Relaxed structures: Im-3m W(110) on P63/mmc ScTe(10-10)

16 cells of W(110) on 2 of ScTe(10-10), with [1-1-5] along [1-210]; the film is strained by +2.4% and −2.1% in the plane and +0.1% along its normal. The learned potential PET-MAD placed the film on the substrate, for up to three pairs of terminations. DFT then relaxed up to 6 Å on each side of the interface, with the rest of the substrate held and the rest of the film rigid, and the same atoms of each slab alone.

The interface (Sc32Te32W96), relaxed in r2SCAN+rVV10:
160
Lattice="8.2443 0 0 0 13.7181 0 0 0 43.2" pbc="T T F"
Te 2.059 10.29 7.614
Te 6.181 10.29 7.614
Sc 4.118 8.648 8.965
Sc 8.24 8.648 8.965
Sc 4.118 11.931 8.975
Sc 8.24 11.931 8.975
Te 2.059 0.195 9.618
Te 6.181 0.195 9.618
Te 2.058 6.666 9.621
Te 6.18 6.666 9.621
Sc 4.118 1.539 11.164
Sc 8.24 1.539 11.164
Sc 4.119 5.322 11.165
Sc 8.241 5.322 11.165
Te 4.12 10.285 11.236
Te 8.242 10.285 11.236
Te 2.057 3.429 12.106
Te 6.179 3.429 12.106
Sc 2.06 8.367 12.108
Sc 6.182 8.367 12.108
Sc 2.06 12.211 12.101
Sc 6.182 12.211 12.101
Te 4.121 6.882 13.439
Te 8.243 6.882 13.439
Te 4.12 13.696 13.437
Te 8.242 13.696 13.437
Sc 2.061 1.636 14.55
Sc 6.183 1.636 14.55
Sc 2.061 5.223 14.55
Sc 6.183 5.223 14.55
Te 2.061 10.289 14.55
Te 6.183 10.289 14.55
Te 0 3.429 15.74
Te 4.122 3.429 15.74
Sc 0 8.495 15.74
Sc 4.122 8.495 15.74
Sc 0 12.082 15.74
Sc 4.122 12.082 15.74
Te 2.057 0.042 16.912
Te 6.182 0.043 16.914
Te 2.064 6.813 16.917
Te 6.18 6.814 16.915
Te 4.106 10.241 18.082
Te 0.004 10.298 18.092
Sc 4.118 1.64 18.173
Sc 8.241 1.65 18.165
Sc 4.128 5.218 18.2
Sc 8.237 5.224 18.186
Sc 6.083 12.063 19.144
Sc 2.02 8.449 19.195
Sc 6.244 8.469 19.173
Sc 2.118 12.093 19.161
Te 2.052 3.457 19.274
Te 6.191 3.431 19.383
Te 8.187 13.416 20.48
Te 0.005 7.011 20.625
Te 4.164 7.131 20.599
Te 4.117 13.543 20.608
Sc 6.14 5.407 22.034
Sc 2.223 5.53 22.038
Sc 6.335 1.356 22.087
Sc 1.825 1.056 22.151
Te 3.974 3.201 22.3
Te 0.149 3.455 22.381
W 8.085 1.319 24.485
W 1.938 3.049 24.532
W 3.976 4.855 24.536
W 0.808 5.66 24.52
W 2.916 7.347 24.503
W 8.06 8.216 24.495
W 4.982 9.056 24.545
W 3.968 11.603 24.546
W 0.873 12.5 24.498
W 2.978 0.411 24.594
W 4.98 2.157 24.606
W 5.993 6.536 24.605
W 1.881 9.915 24.555
W 7.051 10.782 24.553
W 6.01 13.328 24.557
W 6.998 3.913 24.651
W 1.372 0.915 26.731
W 2.404 5.206 26.729
W 1.368 7.778 26.717
W 6.532 8.645 26.734
W 3.435 9.488 26.727
W 0.348 10.344 26.718
W 5.5 11.192 26.733
W 2.405 12.046 26.736
W 7.572 12.913 26.725
W 4.473 0.041 26.763
W 6.551 1.756 26.774
W 3.448 2.631 26.765
W 0.345 3.485 26.759
W 5.473 4.351 26.785
W 7.569 6.069 26.756
W 4.457 6.935 26.754
W 2.924 0.479 28.977
W 8.081 1.337 28.982
W 4.986 2.194 28.986
W 1.891 3.058 28.978
W 7.046 3.919 28.985
W 3.948 4.781 28.982
W 0.857 5.638 28.978
W 6.013 6.498 28.982
W 2.919 7.349 28.973
W 8.079 8.21 28.973
W 4.986 9.066 28.981
W 1.892 9.915 28.976
W 7.046 10.774 28.978
W 3.95 11.625 28.977
W 0.862 12.486 28.967
W 6.019 13.335 28.982
W 4.469 0.057 31.219
W 1.377 0.915 31.219
W 6.53 1.772 31.219
W 3.438 2.63 31.219
W 0.346 3.487 31.219
W 5.499 4.344 31.219
W 2.408 5.202 31.219
W 7.56 6.059 31.219
W 4.469 6.917 31.219
W 1.377 7.774 31.219
W 6.53 8.631 31.219
W 3.438 9.489 31.219
W 0.346 10.346 31.219
W 5.499 11.203 31.219
W 2.408 12.061 31.219
W 7.56 12.918 31.219
W 2.925 0.484 33.446
W 8.078 1.342 33.446
W 4.986 2.199 33.446
W 1.894 3.057 33.446
W 7.047 3.914 33.446
W 3.955 4.771 33.446
W 0.864 5.629 33.446
W 6.016 6.486 33.446
W 2.925 7.343 33.446
W 8.078 8.201 33.446
W 4.986 9.058 33.446
W 1.894 9.916 33.446
W 7.047 10.773 33.446
W 3.955 11.63 33.446
W 0.864 12.488 33.446
W 6.016 13.345 33.446
W 4.475 0.051 35.594
W 1.384 0.909 35.594
W 6.536 1.766 35.594
W 3.445 2.623 35.594
W 0.353 3.481 35.594
W 5.506 4.338 35.594
W 2.414 5.196 35.594
W 7.567 6.053 35.594
W 4.475 6.91 35.594
W 1.384 7.768 35.594
W 6.536 8.625 35.594
W 3.445 9.482 35.594
W 0.353 10.34 35.594
W 5.506 11.197 35.594
W 2.414 12.055 35.594
W 7.567 12.912 35.594

The strained slab of Im-3m W(110) alone (W96), relaxed in r2SCAN+rVV10:
96
Lattice="8.2443 0 0 0 13.7181 0 0 0 24" pbc="T T F"
W 2.918 0.481 6.478
W 8.07 1.339 6.478
W 4.979 2.196 6.478
W 1.887 3.053 6.478
W 7.04 3.911 6.478
W 3.948 4.768 6.478
W 0.857 5.625 6.478
W 6.009 6.483 6.478
W 2.918 7.341 6.478
W 8.07 8.198 6.478
W 4.979 9.055 6.478
W 1.887 9.913 6.478
W 7.04 10.77 6.478
W 3.948 11.627 6.478
W 0.857 12.484 6.478
W 6.009 13.342 6.478
W 4.461 0.053 8.642
W 1.369 0.911 8.642
W 6.522 1.768 8.642
W 3.43 2.625 8.643
W 0.339 3.483 8.642
W 5.491 4.34 8.642
W 2.4 5.197 8.642
W 7.552 6.055 8.642
W 4.461 6.912 8.642
W 1.369 7.77 8.642
W 6.522 8.627 8.642
W 3.43 9.484 8.642
W 0.339 10.342 8.642
W 5.491 11.199 8.642
W 2.4 12.057 8.642
W 7.552 12.914 8.642
W 2.914 0.482 10.88
W 8.067 1.34 10.88
W 4.975 2.197 10.88
W 1.884 3.054 10.88
W 7.036 3.912 10.88
W 3.945 4.769 10.88
W 0.853 5.626 10.88
W 6.006 6.484 10.88
W 2.914 7.341 10.88
W 8.067 8.199 10.88
W 4.975 9.056 10.88
W 1.884 9.913 10.88
W 7.036 10.771 10.88
W 3.945 11.628 10.88
W 0.853 12.486 10.88
W 6.006 13.343 10.88
W 4.46 0.054 13.119
W 1.368 0.911 13.119
W 6.521 1.769 13.119
W 3.429 2.626 13.119
W 0.337 3.483 13.119
W 5.49 4.341 13.119
W 2.398 5.198 13.119
W 7.551 6.056 13.119
W 4.46 6.913 13.119
W 1.368 7.771 13.119
W 6.521 8.628 13.119
W 3.429 9.485 13.119
W 0.337 10.343 13.119
W 5.49 11.2 13.119
W 2.398 12.057 13.119
W 7.551 12.915 13.119
W 2.916 0.481 15.346
W 8.069 1.338 15.346
W 4.977 2.196 15.346
W 1.885 3.053 15.346
W 7.038 3.91 15.346
W 3.946 4.768 15.346
W 0.855 5.625 15.346
W 6.008 6.483 15.346
W 2.916 7.34 15.346
W 8.069 8.197 15.346
W 4.977 9.055 15.346
W 1.885 9.912 15.346
W 7.038 10.769 15.346
W 3.946 11.627 15.346
W 0.855 12.484 15.346
W 6.008 13.342 15.346
W 4.466 0.048 17.495
W 1.375 0.905 17.495
W 6.527 1.762 17.495
W 3.436 2.62 17.495
W 0.344 3.477 17.495
W 5.497 4.335 17.495
W 2.405 5.192 17.495
W 7.558 6.049 17.495
W 4.466 6.907 17.495
W 1.375 7.764 17.495
W 6.527 8.621 17.495
W 3.436 9.479 17.495
W 0.344 10.336 17.495
W 5.497 11.194 17.495
W 2.405 12.051 17.495
W 7.558 12.908 17.495
